Relaxed crystal structures

SrWO4 (P4/nbm), relaxed in HSE06:
{"group": "P4/nbm", "origin": 2, "cell": {"a": 5.905, "c": 5.073}, "sites": [["Sr", "2a", 0.25, 0.25, 0], ["W", "2d", 0.75, 0.25, 0.5], ["O", "8m", 0.0844, 0.9156, 0.2786]]}

BiAlWO6 (P312), relaxed in HSE06:
{"group": "P312", "cell": {"a": 5.052, "c": 4.981}, "sites": [["Bi", "1a", 0, 0, 0], ["Al", "1d", "1/3", "2/3", 0.5], ["W", "1f", "2/3", "1/3", 0.5], ["O", "6l", 0.3741, 0.9989, 0.2892]]}

LiNbWO6 (R3), relaxed in HSE06:
{"group": "R3", "cell": {"a": 5.156, "c": 13.706}, "sites": [["Li", "3a", 0, 0, 0.28], ["Nb", "3a", 0, 0, 0.5009], ["W", "3a", 0, 0, -0.0045], ["O", "9b", 0.0851, 0.3364, 0.0596], ["O", "9b", 0.66, 0.9469, 0.5655]]}
